Relaxed structures: amorphous SiO2/HfO2 with an oxide layer of 75% Pm and 25% Nb

Each slab has the added oxide between SiO2 below and HfO2 above. Learned potentials melted, quenched and relaxed it. DFT then relaxed only its middle, for up to 12 steps.

A slab (Hf24Nb2O110Pm6Si24), relaxed in r2SCAN:
166
Lattice="10.5 0 0 0 10.5 0 0 0 30" pbc="T T F"
O 3.506 0.895 5.405
O 6.03 0.002 5.533
O 8.492 1.073 5.633
O 0.724 1.404 5.556
O 3.828 8.836 5.845
Si 4.524 10.298 6.069
Si 2.151 1.126 6.288
Si 9.848 1.529 6.413
O 1.508 7.546 6.406
Si 7.138 0.727 6.478
O 4.62 3.964 6.518
O 7.426 4.479 6.462
O 1.972 4.996 6.615
O 9.909 5.659 6.696
O 9.697 3.078 6.82
Si 2.565 8.672 6.889
O 6.497 2.115 7.049
O 1.912 10.171 7.01
Si 6.124 3.7 7.121
Si 0.924 6.165 7.08
O 2.488 2.455 7.184
Si 3.104 3.962 7.185
Si 8.919 4.444 7.168
O 4.598 0.019 7.707
O 9.974 0.565 7.726
O 7.571 10.186 7.662
O 3.237 8.404 8.363
Si 8.942 10.105 8.544
O 3.309 4.565 8.65
O 0.801 6.593 8.649
O 6.092 4.233 8.664
O 8.658 4.427 8.786
O 9.435 8.549 8.779
Si 4.135 9.627 8.992
Si 10.449 7.557 9.627
Si 7.348 4.223 9.705
O 3.238 0.121 9.939
O 8.659 0.355 9.913
O 5.325 8.957 9.873
Si 2.964 4.333 10.234
O 2.756 2.732 10.37
O 7.726 2.853 10.463
O 0.952 8.484 10.528
O 9.841 6.45 10.659
O 6.915 5.306 10.815
Si 7.915 1.342 10.919
O 1.678 5.113 10.878
Si 2.793 1.259 11.004
O 4.282 4.782 11.035
O 6.378 0.864 11.16
Si 5.896 8.513 11.342
O 1.272 1.052 11.594
Si 5.565 5.485 11.7
Si 0.366 5.685 11.712
O 7.426 8.694 11.668
O 5.247 7.083 11.815
O 8.955 1.209 12.187
O 3.921 1.262 12.197
Si 1.062 8.538 12.158
Si 5.376 0.586 12.412
O 5.111 9.464 12.477
Si 0.016 0.748 12.576
O 10.322 9.578 12.6
O 0.75 7.017 12.711
O 10.231 4.721 12.778
O 2.4 9.021 12.827
O 5.782 4.866 13.162
O 6.292 0.878 13.701
Pm 8.13 9.657 13.653
O 0.152 1.205 14.075
O 3.961 3.23 14.227
Pm 3.899 8.085 14.217
Si 4.696 4.663 14.399
O 3.754 5.945 14.428
O 8.229 7.673 14.622
Pm 10.022 5.941 14.794
Pm 1.978 2.207 14.993
O 3.703 0.479 15.367
O 8.305 4.758 15.42
Pm 5.575 2.028 15.487
O 0.767 4.16 15.644
O 5.626 4.369 15.715
O 5.623 8.836 15.869
O 8.361 10.048 16.047
O 2.926 8.422 16.41
Hf 7.67 8.193 16.456
Nb 4.158 9.872 16.804
O 1.139 1.427 16.885
O 7.344 2.575 16.949
Nb 7.294 4.63 16.919
O 2.877 3.367 16.984
Si 1.634 4.42 16.996
O 1.92 6.004 17.03
O 9.369 7.19 17.034
Pm 9.422 1.243 17.277
O 6.577 6.492 17.313
O 5.528 0.696 17.375
O 3.114 0.139 18.264
O 0.849 3.827 18.346
O 8.601 4.645 18.274
Hf 2.458 7.432 18.316
O 0.783 8.749 18.546
Hf 2.148 1.982 18.628
O 6.111 4.093 18.585
O 4.363 8.574 18.571
O 7.623 8.417 18.695
Hf 6.183 1.984 18.805
Hf 9.725 7.44 18.981
O 8 0.914 19.088
O 4.178 2.502 19.103
O 3.922 6.061 19.074
Hf 5.742 7.147 19.089
O 0.309 1.091 19.247
O 0.993 6.411 19.427
Hf 4.416 4.296 20.059
O 5.787 0.486 20.182
Hf 0.482 4.629 20.197
Hf 7.729 4.562 20.169
Hf 7.517 9.83 20.191
Hf 0.886 9.982 20.2
Hf 4.024 10.009 20.181
O 9.186 6.03 20.341
O 2.487 0.755 20.542
O 2.374 3.709 20.507
O 6.11 5.801 20.464
O 9.485 8.946 20.529
O 2.519 8.585 20.558
O 6.147 3.146 20.724
O 9.415 3.402 20.664
O 5.911 8.528 20.661
O 0.718 4.509 22.295
O 4.204 4.509 22.295
O 7.708 4.508 22.291
O 0.717 9.76 22.299
O 4.212 9.758 22.303
O 7.716 9.759 22.305
O 0.718 1.982 22.498
O 4.215 1.982 22.496
O 7.72 1.983 22.493
O 0.712 7.234 22.491
O 4.211 7.233 22.497
O 7.713 7.233 22.488
Hf 2.466 3.1 22.784
Hf 5.965 3.098 22.777
Hf 9.469 3.097 22.78
Hf 2.461 8.35 22.784
Hf 5.963 8.35 22.787
Hf 9.464 8.35 22.783
Hf 0.718 0.511 23.887
Hf 4.217 0.513 23.887
Hf 7.718 0.515 23.887
Hf 0.712 5.764 23.88
Hf 4.209 5.761 23.881
Hf 7.71 5.763 23.876
O 5.959 4.469 24.246
O 9.462 4.472 24.247
O 2.468 1.662 24.314
O 5.969 1.662 24.306
O 9.467 1.663 24.314
O 2.462 4.47 24.257
O 2.458 6.913 24.31
O 5.963 6.91 24.309
O 9.459 6.912 24.308
O 2.464 9.719 24.259
O 5.966 9.72 24.26
O 9.471 9.72 24.257

A slab (Hf24Nb2O110Pm6Si24), relaxed in r2SCAN:
166
Lattice="10.5 0 0 0 10.5 0 0 0 29" pbc="T T F"
O 4.682 3.587 5.035
O 3.889 1.062 5.119
O 7.399 4.626 5.147
O 5.248 6.187 5.112
O 4.439 8.883 5.209
O 2.062 2.992 5.472
Si 5.783 4.693 5.53
O 0.279 1.008 5.551
O 9.86 3.636 5.723
Si 3.622 2.554 5.758
O 8.658 9.953 5.808
O 9.553 6.292 5.881
Si 5.192 7.603 5.907
Si 4.602 10.347 5.916
Si 0.587 2.57 6.043
Si 8.778 4.847 6.047
O 6.201 0.14 6.084
O 6.732 8.081 6.184
O 0.325 8.695 6.318
Si 10.162 10.208 6.349
Si 7.301 9.563 6.586
Si 10.303 7.266 6.972
O 5.727 4.439 7.123
O 4.367 7.405 7.277
O 3.867 2.398 7.378
O 4.069 10.345 7.461
O 8.222 4.952 7.594
O 1.017 6.368 7.588
O 0.714 2.523 7.659
O 10.142 0.188 7.903
O 9.318 7.638 8.216
O 7.586 9.566 8.189
Si 6.739 4.906 8.28
Si 4.22 1.172 8.403
Si 10.347 1.604 8.67
Si 4.479 6.776 8.751
O 9.032 2.459 8.981
O 3.203 5.813 8.987
O 5.942 6.105 8.956
O 5.634 1.296 9.142
Si 1.59 6.073 9.077
Si 8.445 8.605 9.211
O 6.806 3.724 9.362
O 3.187 1.048 9.617
O 0.788 4.856 9.807
O 4.607 7.983 9.818
O 0.7 1.442 10.018
Si 8.012 2.964 10.117
O 1.443 7.343 10.098
O 7.338 7.86 10.165
O 9.413 9.332 10.305
Si 6.02 0.964 10.682
Si 2.17 1.727 10.651
O 7.564 1.498 10.787
O 2.504 3.328 10.845
Si 5.887 8.322 10.761
O 5.937 9.901 10.938
Si 1.228 4.263 11.288
O 8.295 3.824 11.424
Si 1.503 7.241 11.717
O 5.351 1.712 11.932
Si 9.744 9.349 11.905
O 2.263 1.064 12.113
O 0.33 3.244 12.157
O 1.388 5.655 12.178
O 5.536 7.659 12.215
O 2.845 7.821 12.341
O 0.176 8.018 12.297
O 10.444 0.207 12.386
O 8.39 9.28 12.783
Pm 7.471 2.551 13.06
Si 4.194 8.045 13.258
Nb 0.592 1.718 13.394
Pm 3.945 1.233 13.665
O 4.225 9.568 13.695
Pm 6.421 5.965 13.881
O 2.194 2.778 14.024
O 5.435 3.492 14.007
O 9.394 2.025 14.171
O 8.177 4.385 14.257
O 4.435 6.922 14.359
Si 8.326 9.031 14.414
O 7.998 7.436 14.478
Pm 10.107 6.373 14.839
O 1.151 0.855 15.096
O 9.855 9.108 15.065
O 7.329 10.054 15.104
O 0.256 4.04 15.564
Hf 8.903 3.357 15.874
Nb 5.303 3.494 15.869
O 6.93 2.42 16.038
Hf 1.956 3.109 16.025
O 3.512 4.33 15.999
O 6.168 5.232 16.027
O 4.128 1.742 16.183
O 8.805 5.676 16.534
Hf 0.064 10.372 16.54
O 0.824 6.662 16.621
O 9.387 1.444 16.764
Pm 7.233 0.331 17.236
O 1.779 1.883 17.63
O 1.78 9.751 17.645
O 9.056 9.451 17.682
O 5.092 9.906 17.778
Hf 3.397 0.572 17.87
O 8.749 3.855 17.926
O 5.41 4.02 17.907
O 1.587 4.409 17.897
Hf 7.14 5.476 17.95
Pm 3.625 5.677 17.938
Hf 10.33 5.7 18.05
O 5.763 6.901 18.372
O 8.495 6.633 18.865
O 7.064 1.838 19.225
O 0.344 7.292 19.214
O 3.34 7.513 19.158
O 3.721 1.96 19.253
Hf 5.156 8.588 19.318
Hf 1.698 3.078 19.422
Hf 8.974 8.495 19.427
Hf 1.735 8.691 19.437
Hf 8.885 2.826 19.603
Hf 5.436 3.002 19.587
O 0.075 1.911 19.653
O 7.069 9.348 19.75
O 3.479 9.924 19.849
O 3.546 4.448 19.904
O 7.003 4.467 19.899
O 10.493 4.466 19.901
O 0.026 9.719 19.996
O 1.779 3.346 21.561
O 5.277 3.346 21.56
O 8.773 3.348 21.563
O 1.788 8.596 21.557
O 5.289 8.595 21.562
O 8.784 8.598 21.558
O 1.781 0.625 21.751
O 5.282 0.624 21.758
O 8.781 0.628 21.755
O 1.782 5.874 21.755
O 5.284 5.875 21.757
O 8.783 5.875 21.756
Hf 0.031 4.762 22.044
Hf 3.532 4.762 22.042
Hf 7.031 4.76 22.045
Hf 0.031 10.013 22.037
Hf 3.531 10.011 22.041
Hf 7.032 10.011 22.044
Hf 1.779 2.097 23.144
Hf 5.278 2.099 23.146
Hf 8.778 2.098 23.148
Hf 1.785 7.349 23.143
Hf 5.286 7.348 23.147
Hf 8.785 7.348 23.145
O 0.024 3.393 23.517
O 3.527 3.396 23.518
O 7.022 3.393 23.521
O 0.034 8.644 23.51
O 3.536 8.647 23.518
O 7.037 8.645 23.52
O 0.031 0.95 23.568
O 3.526 0.953 23.567
O 7.03 0.951 23.572
O 0.035 6.202 23.571
O 3.534 6.205 23.567
O 7.036 6.201 23.572

A slab (Hf24Nb2O110Pm6Si24), relaxed in r2SCAN:
166
Lattice="10.5 0 0 0 10.5 0 0 0 29" pbc="T T F"
O 6.951 3.549 5.005
O 6.337 0.711 5.075
O 8.089 6.135 5.331
O 4.456 2.57 5.376
O 9.718 8.455 5.388
Si 6.037 2.273 5.517
O 1.895 8.942 5.54
O 7.079 8.586 5.557
O 0.237 0.528 5.682
Si 8.378 7.651 5.923
O 2.039 2.406 6.013
Si 7.242 4.876 5.978
Si 0.393 9.435 5.981
O 4.548 9.423 6.047
Si 6.135 9.835 5.997
O 3.613 6.975 6.067
O 5.799 5.492 6.371
Si 3.227 8.515 6.394
O 9.952 2.892 6.503
Si 0.662 1.818 6.588
Si 3.451 2.865 6.632
O 3.433 4.455 6.914
Si 4.321 5.8 6.937
O 6.229 2.314 7.114
O 8.01 4.345 7.322
O 8.595 7.397 7.51
O 6.647 10.227 7.494
O 0.296 9.447 7.594
Si 8.977 3.139 7.786
O 3.767 2.085 8.049
O 2.76 8.645 7.968
Si 6.831 1.205 8.115
O 0.946 1.65 8.199
O 8.358 1.677 8.217
O 4.397 6.359 8.434
Si 1.286 8.733 8.656
O 0.512 7.299 8.833
Si 9.372 7.259 8.927
O 9.901 3.401 9.083
Si 4.351 1.64 9.436
O 5.977 1.421 9.489
Si 0.657 2.453 9.7
O 8.886 5.921 9.685
O 6.292 5.246 9.75
Si 4.938 6.125 9.897
O 8.807 8.454 9.854
O 3.832 0.217 9.968
O 1.69 3.731 10.023
O 1.568 9.27 10.154
O 1.549 1.281 10.6
O 4.058 2.729 10.621
Si 7.655 5.457 10.598
O 5.284 7.534 10.601
O 3.803 5.332 10.724
Si 2.437 10.467 10.841
Si 2.978 3.961 10.967
O 9.235 10.473 11.232
O 10.184 2.475 11.343
O 8.066 4.074 11.261
Si 8.717 8.956 11.385
O 7.277 6.433 11.847
O 7.139 8.975 11.894
Si 6.173 7.643 11.979
Si 9.363 1.298 12.129
O 7.746 1.769 12.315
O 3.101 10.243 12.307
Pm 5.165 1.262 12.351
O 9.68 8.138 12.379
O 2.619 4.014 12.537
Si 7.463 3.374 12.568
O 5.885 3.533 12.752
Pm 0.364 3.769 13.154
O 5.157 7.488 13.207
O 0.407 5.951 13.352
O 10.049 1.103 13.584
Si 0.04 7.471 13.617
O 8.419 3.781 13.817
O 1.314 8.48 13.921
O 3.959 2.092 14.002
O 5.844 10.442 13.994
Pm 4.29 4.802 14.136
Pm 3.615 8.837 14.242
O 6.418 5.351 14.916
O 9.632 7.755 14.96
O 1.225 2.849 15.108
Pm 0.085 10.027 15.214
O 6.613 2.447 15.435
O 3.532 6.776 15.519
Hf 2.979 1.947 15.628
Nb 7.475 4.115 15.617
Nb 6.494 0.465 15.652
O 8.213 10.298 15.726
O 2.48 10.468 15.842
O 3.745 3.8 16.123
O 9.389 4.584 16.056
O 5.101 9.876 16.352
Hf 0.165 3.243 16.795
Pm 8.806 7.011 16.92
O 9.953 1.392 17.231
O 7.241 4.893 17.405
Hf 3.202 6.683 17.439
O 10.065 8.992 17.38
O 4.202 1.571 17.549
O 7.01 1.124 17.591
O 1.831 2.209 17.567
O 1.742 4.989 17.569
O 2.115 8.446 17.588
O 7.461 8.659 17.728
Hf 3.592 9.982 17.794
Hf 8.627 10.383 17.986
Hf 3.451 3.502 18.151
O 4.534 8.07 18.176
O 4.472 5.358 18.304
O 10.271 3.468 18.83
O 10.103 6.778 18.826
Hf 0.748 8.594 19.057
Hf 5.965 1.516 19.238
Hf 0.763 1.557 19.22
Hf 6.303 4.849 19.193
Hf 6.172 8.578 19.225
Hf 0.737 5.206 19.32
O 4.903 10.281 19.343
O 4.935 3.228 19.447
O 2.129 10.399 19.406
O 10.09 10.403 19.468
O 7.384 3.21 19.727
O 7.031 6.739 19.67
O 2.08 6.803 19.656
O 7.42 10.311 19.729
O 2.145 3.35 19.771
O 0.949 1.549 21.337
O 6.197 1.549 21.344
O 0.949 5.05 21.339
O 6.198 5.049 21.345
O 0.949 8.548 21.339
O 6.199 8.548 21.344
O 3.476 1.544 21.539
O 8.724 1.544 21.54
O 3.476 5.044 21.538
O 8.725 5.045 21.539
O 3.477 8.544 21.536
O 8.726 8.543 21.54
Hf 2.363 3.294 21.822
Hf 7.612 3.294 21.828
Hf 2.363 6.794 21.822
Hf 7.612 6.794 21.828
Hf 2.364 10.294 21.823
Hf 7.613 10.293 21.828
Hf 4.949 1.543 22.929
Hf 10.201 1.543 22.923
Hf 4.948 5.043 22.928
Hf 10.2 5.044 22.924
Hf 4.948 8.542 22.927
Hf 10.201 8.542 22.926
O 0.996 3.295 23.294
O 6.244 3.296 23.302
O 0.996 6.797 23.296
O 3.803 6.794 23.349
O 6.244 6.797 23.302
O 0.996 10.298 23.296
O 6.244 10.296 23.3
O 3.803 3.295 23.35
O 9.056 3.294 23.35
O 9.055 6.793 23.353
O 3.804 10.293 23.351
O 9.056 10.293 23.351

A slab (Hf24Nb2O110Pm6Si24), relaxed in r2SCAN:
166
Lattice="10.5 0 0 0 10.5 0 0 0 30" pbc="T T F"
O 7.549 8.555 5.457
O 9.002 6.321 5.638
O 10.416 8.448 5.593
O 5.518 10.246 5.801
O 6.22 2.295 5.988
Si 8.935 7.883 5.998
O 3.552 1.296 6.098
O 8.865 1.651 6.181
O 2.268 9.375 6.21
O 0.997 1.225 6.326
O 2.024 6.709 6.25
O 8.237 4.099 6.448
O 0.493 4.634 6.396
Si 5.123 1.172 6.478
Si 1.264 8.144 6.497
Si 6.49 9.203 6.535
Si 2.34 0.419 6.732
Si 7.66 2.62 6.7
Si 9.44 5.14 6.666
Si 1.809 5.321 7.117
Si 10.136 1.412 7.151
O 3.163 4.462 7.419
O 5.609 8.139 7.391
O 8.773 8.165 7.606
O 7.305 10.165 7.584
O 9.89 0.076 8.03
O 0.75 8.021 8.046
O 5.156 1.197 8.116
O 9.471 5.821 8.144
O 10.246 2.674 8.18
O 2.434 0.303 8.342
O 7.465 2.416 8.304
Si 8.641 9.618 8.308
O 1.423 5.681 8.67
O 5.323 3.706 8.816
Si 4.047 4.688 8.811
O 4.529 6.225 8.822
Si 0.167 6.698 8.842
Si 5.025 7.752 8.867
Si 6.013 2.256 9.013
O 3.753 8.69 9.283
Si 2.768 9.931 9.662
Si 10.29 2.843 9.807
O 6.33 7.753 9.817
O 8.906 9.373 9.874
O 1.372 2.598 10.179
O 3.256 4.385 10.237
O 9.7 4.21 10.328
O 10.358 7.325 10.338
O 1.332 9.438 10.306
O 9.541 1.557 10.535
O 6.249 1.883 10.557
Si 10.295 9.003 10.641
O 3.575 0.308 10.747
Si 2.32 3.436 11.176
O 6.425 9.859 11.158
Si 6.594 8.262 11.329
Si 6.504 0.825 11.752
Si 9.522 0.972 12.034
Pm 9.372 5.707 12.011
O 8.016 7.902 11.961
O 10.059 9.878 12.045
O 3.251 2.479 12.105
O 5.368 7.62 12.213
Si 3.639 0.907 12.267
O 1.294 4.115 12.295
O 7.94 1.029 12.53
O 5.248 0.951 12.799
O 0.093 1.706 12.999
O 10.361 7.384 13.249
O 2.795 0.017 13.252
O 9.405 3.935 13.444
Si 0.373 3.288 13.453
O 7.884 6.134 13.738
Pm 1.321 8.985 13.955
Nb 5.242 7.468 14.113
Hf 8.566 7.922 14.132
O 3.217 7.433 14.338
O 6.626 8.802 14.404
O 1.167 3.366 14.846
O 5.498 5.862 14.79
O 5.727 3.07 14.992
Pm 7.534 4.405 15.162
O 9.901 9.272 15.16
Pm 5.959 0.999 15.418
O 3.923 1.309 15.946
Pm 3.626 3.536 15.972
O 9.593 5.043 16.023
Si 3.221 7.676 16.001
O 4.751 8.313 16.013
O 8.831 2.363 16.231
O 8.2 7.514 16.167
O 2.142 8.835 16.214
Hf 0.103 3.378 16.735
O 3.256 6.298 16.832
O 7.791 10.342 16.852
Hf 9.504 9.068 17.105
O 1.921 2.653 17.22
Hf 6.382 8.721 17.279
Pm 2.55 0.427 17.487
O 6.47 2.195 17.642
O 7.175 4.942 17.585
Hf 8.872 6.004 17.631
O 10.397 7.458 17.943
Nb 8.234 1.603 17.966
O 0.325 10.242 18.009
O 5.33 10.157 18.049
O 4.375 4.156 18.203
O 10.399 4.696 18.309
O 10.063 2.188 18.405
O 5.502 7.322 18.491
O 7.911 8.185 18.512
Hf 3.985 6.052 18.746
Hf 6.142 3.62 19.15
O 8.507 0.299 19.378
O 2.386 6.838 19.419
O 8.081 3.117 19.492
O 3.096 0.24 19.591
O 8.782 6.158 19.785
Hf 0.435 6.994 19.851
Hf 4.943 0.125 20.047
Hf 10.379 0.232 19.971
Hf 9.997 3.644 20.032
Hf 6.982 7.167 20.041
O 5.706 1.946 20.33
O 5.881 5.423 20.26
O 0.5 8.897 20.519
O 0.575 1.99 20.598
O 0.686 5.183 20.644
O 6.071 8.915 20.582
O 4.601 0.14 22.196
O 9.851 0.139 22.188
O 4.596 3.643 22.198
O 9.848 3.647 22.188
O 4.597 7.14 22.197
O 9.848 7.139 22.188
O 1.878 0.136 22.387
O 7.125 0.138 22.389
O 1.876 3.635 22.39
O 7.123 3.639 22.393
O 1.876 7.135 22.392
O 7.125 7.138 22.393
Hf 0.766 1.884 22.672
Hf 6.013 1.887 22.681
Hf 0.762 5.385 22.675
Hf 6.011 5.389 22.683
Hf 0.765 8.884 22.672
Hf 6.014 8.889 22.681
Hf 3.348 0.134 23.779
Hf 8.602 0.136 23.773
Hf 3.346 3.634 23.782
Hf 8.6 3.638 23.775
Hf 3.348 7.134 23.782
Hf 8.601 7.136 23.776
O 9.896 1.89 24.142
O 9.894 5.39 24.149
O 9.896 8.887 24.144
O 2.201 1.883 24.203
O 4.644 1.888 24.153
O 7.456 1.887 24.203
O 2.2 5.383 24.205
O 4.641 5.389 24.156
O 7.454 5.388 24.206
O 2.201 8.886 24.203
O 4.643 8.887 24.153
O 7.455 8.889 24.204

A slab (Hf24Nb2O110Pm6Si24), relaxed in r2SCAN:
166
Lattice="10.5 0 0 0 10.5 0 0 0 29" pbc="T T F"
O 5.884 4.93 5.012
O 6.747 2.186 5.098
O 7.482 9.965 5.164
O 4.007 6.961 5.297
O 6.456 7.503 5.31
O 4.28 2.982 5.461
O 2.08 8.963 5.505
O 2.395 1.121 5.58
O 1.597 6.34 5.634
Si 5.82 3.424 5.668
O 1.711 3.65 5.664
Si 5.43 6.338 5.74
Si 7.099 0.85 5.965
Si 2.645 7.499 5.986
O 8.898 7.745 6.023
Si 7.484 8.54 5.976
Si 2.865 2.581 6.101
O 9.919 5.189 6.083
Si 1.023 4.974 6.275
Si 1.762 10.338 6.335
O 0.201 0.15 6.664
O 5.765 0.5 6.864
Si 9.241 6.435 6.913
O 8.332 1.097 6.984
O 6.34 3.605 7.209
O 5.428 6.012 7.355
O 7.07 8.876 7.524
O 7.943 5.783 7.604
O 2.886 7.628 7.591
O 3.097 2.569 7.7
Si 9.657 0.679 7.795
O 2.472 10.2 7.779
O 1.308 4.886 7.877
Si 6.574 5.019 7.991
O 10.321 6.966 8.034
Si 6.027 9.979 8.115
Si 3.154 8.936 8.512
O 10.076 2.051 8.589
O 4.735 9.194 8.643
Si 0.5 5.792 8.966
O 9.337 10.109 8.973
Si 2.981 2.554 9.334
O 6.779 0.087 9.407
O 9.957 4.67 9.501
O 6.408 4.862 9.527
Si 10.44 3.126 9.727
O 1.572 3.174 9.898
O 2.347 8.681 9.866
O 3.035 1.072 10.011
O 4.253 3.332 10.083
Si 8.162 10.06 10.108
O 1.374 6.336 10.214
O 8.001 8.548 10.649
Pm 5.078 5.798 10.912
O 6.819 2.412 10.999
Si 1.79 7.706 11.045
O 9.626 2.742 11.051
O 8.468 0.476 11.408
Si 5.295 2.839 11.356
Si 3.166 0.829 11.627
O 5.598 8.142 11.622
Si 8.28 2.071 11.717
O 7.189 6.222 11.672
O 3.22 7.263 11.855
Si 7.234 7.812 11.876
O 3.528 9.8 11.864
O 4.466 1.677 12.092
O 0.716 8.242 12.061
O 1.739 1.295 12.31
O 5.36 4.126 12.327
Si 4.216 8.489 12.436
O 8.318 2.683 13.175
O 7.754 8.159 13.332
Pm 7.81 4.892 13.441
O 9.847 5.97 13.541
Si 1.583 1.028 13.933
Pm 1.037 4.561 13.888
O 4.505 8.492 13.986
Pm 10.04 8.316 14.058
O 3.067 0.503 14.246
O 0.435 0.085 14.608
O 3.036 5.267 14.619
O 1.195 2.415 14.752
O 6.159 5.775 14.754
O 6.306 2.227 15.238
O 1.824 8.181 15.22
O 8.065 9.902 15.254
Pm 6.466 7.896 15.479
Pm 5.019 4.167 15.612
Hf 3.408 9.534 15.568
O 8.339 4.432 15.764
Nb 6.967 0.673 15.949
O 0.666 5.397 15.888
O 8.769 7.156 15.882
O 5.427 10.09 15.926
Hf 2.498 6.502 16.115
Hf 0.29 1.379 16.464
O 4.113 7.846 16.534
Nb 9.412 5.566 16.622
O 8.835 1.742 16.68
O 2.62 0.328 16.909
O 3.965 5.46 17.142
O 0.983 2.814 17.601
O 6.895 0.679 17.946
O 6.121 3.614 17.909
O 0.399 0.087 18
O 6.318 7.286 17.964
O 2.127 7.172 18.18
Hf 7.867 2.608 18.309
O 9.24 4.145 18.251
O 9.464 6.642 18.39
Hf 4.306 6.961 18.462
Hf 2.558 0.318 18.863
O 4.112 9.487 19.041
O 4.12 1.706 19.264
Hf 0.331 3.453 19.371
Hf 0.577 7.283 19.45
Hf 7.696 7.26 19.39
Hf 5.678 0.172 19.505
O 9.311 1.92 19.608
Hf 5.058 3.581 19.586
O 4.251 5.37 19.661
O 9.359 8.672 19.736
Hf 10.053 0.005 19.767
O 1.051 5.346 19.921
O 1.442 1.758 20.008
O 6.643 2.097 20.03
O 6.787 9.049 20.029
O 1.424 9.236 19.97
O 7.101 5.523 20.058
O 0.262 0.229 21.64
O 5.513 0.226 21.642
O 5.509 3.716 21.644
O 0.26 7.215 21.64
O 5.511 7.216 21.638
O 0.258 3.716 21.65
O 2.786 0.219 21.831
O 8.037 0.222 21.838
O 2.783 3.715 21.844
O 8.034 3.719 21.847
O 2.782 7.213 21.828
O 8.034 7.22 21.835
Hf 1.667 1.966 22.13
Hf 6.918 1.97 22.132
Hf 1.666 5.463 22.129
Hf 6.918 5.468 22.127
Hf 1.671 8.967 22.117
Hf 6.921 8.971 22.125
Hf 4.252 0.216 23.221
Hf 9.506 0.22 23.225
Hf 4.254 3.714 23.227
Hf 9.502 3.718 23.233
Hf 4.251 7.213 23.217
Hf 9.502 7.219 23.222
O 0.294 1.966 23.604
O 5.542 1.968 23.601
O 0.293 5.471 23.601
O 5.542 5.467 23.593
O 0.294 8.971 23.584
O 3.104 8.964 23.642
O 5.542 8.967 23.589
O 3.103 1.962 23.656
O 8.355 1.969 23.661
O 3.104 5.469 23.653
O 8.353 5.474 23.655
O 8.355 8.97 23.653
